Relaxed crystal structures

Sc2SI2 (R-3m), relaxed in r2SCAN+rVV10:
{"group": "R-3m", "cell": {"a": 3.883, "c": 29.997}, "sites": [["Sc", "6c", 0, 0, 0.3762], ["S", "3a", 0, 0, 0], ["I", "6c", 0, 0, 0.226]]}

La2TeCl2 (R-3m), relaxed in r2SCAN+rVV10:
{"group": "R-3m", "cell": {"a": 4.35, "c": 28.604}, "sites": [["La", "6c", 0, 0, 0.3994], ["Te", "3a", 0, 0, 0], ["Cl", "6c", 0, 0, 0.2123]]}

Rb3I2 (R-3m), relaxed in r2SCAN+rVV10:
{"group": "R-3m", "cell": {"a": 5.059, "c": 39.602}, "sites": [["I", "6c", 0, 0, 0.3882], ["Rb", "3a", 0, 0, 0], ["Rb", "6c", 0, 0, 0.222]]}

Cs3Cl2 (R-3m), relaxed in r2SCAN+rVV10:
{"group": "R-3m", "cell": {"a": 4.942, "c": 38.435}, "sites": [["Cl", "6c", 0, 0, 0.385], ["Cs", "3a", 0, 0, 0], ["Cs", "6c", 0, 0, 0.2295]]}

CsCl (Fm-3m), relaxed in r2SCAN+rVV10:
{"group": "Fm-3m", "cell": {"a": 6.924}, "sites": [["Cs", "4a", 0, 0, 0], ["Cl", "4b", 0.5, 0.5, 0.5]]}

Rb2LaS2 (R-3m), relaxed in r2SCAN+rVV10:
{"group": "R-3m", "cell": {"a": 4.311, "c": 36.092}, "sites": [["S", "6c", 0, 0, 0.3761], ["La", "3a", 0, 0, 0], ["Rb", "6c", 0, 0, 0.2293]]}

Cs2LaS2 (R-3m), relaxed in r2SCAN+rVV10:
{"group": "R-3m", "cell": {"a": 4.344, "c": 38.637}, "sites": [["S", "6c", 0, 0, 0.3731], ["La", "3a", 0, 0, 0], ["Cs", "6c", 0, 0, 0.2328]]}

Cs2AcSe2 (R-3m), relaxed in r2SCAN+rVV10:
{"group": "R-3m", "cell": {"a": 4.614, "c": 39.58}, "sites": [["Se", "6c", 0, 0, 0.3757], ["Ac", "3a", 0, 0, 0], ["Cs", "6c", 0, 0, 0.2302]]}

Cs2AcTe2 (R-3m), relaxed in r2SCAN+rVV10:
{"group": "R-3m", "cell": {"a": 4.87, "c": 41.259}, "sites": [["Te", "6c", 0, 0, 0.3779], ["Ac", "3a", 0, 0, 0], ["Cs", "6c", 0, 0, 0.2276]]}

Rb2AcSe2 (R-3m), relaxed in r2SCAN+rVV10:
{"group": "R-3m", "cell": {"a": 4.576, "c": 37.12}, "sites": [["Se", "6c", 0, 0, 0.3788], ["Ac", "3a", 0, 0, 0], ["Rb", "6c", 0, 0, 0.2269]]}

Cs2BaS2 (R-3m), relaxed in r2SCAN+rVV10:
{"group": "R-3m", "cell": {"a": 4.766, "c": 30.346}, "sites": [["S", "6c", 0, 0, 0.3908], ["Ba", "3a", 0, 0, 0], ["Cs", "6c", 0, 0, 0.2179]]}

Cs2CaS2 (R-3m), relaxed in r2SCAN+rVV10:
{"group": "R-3m", "cell": {"a": 4.364, "c": 31.364}, "sites": [["S", "6c", 0, 0, 0.3818], ["Ca", "3a", 0, 0, 0], ["Cs", "6c", 0, 0, 0.2228]]}

Cs2AcSe2 (R-3m), relaxed in r2SCAN:
{"group": "R-3m", "cell": {"a": 4.654, "c": 39.978}, "sites": [["Se", "6c", 0, 0, 0.3751], ["Ac", "3a", 0, 0, 0], ["Cs", "6c", 0, 0, 0.2308]]}
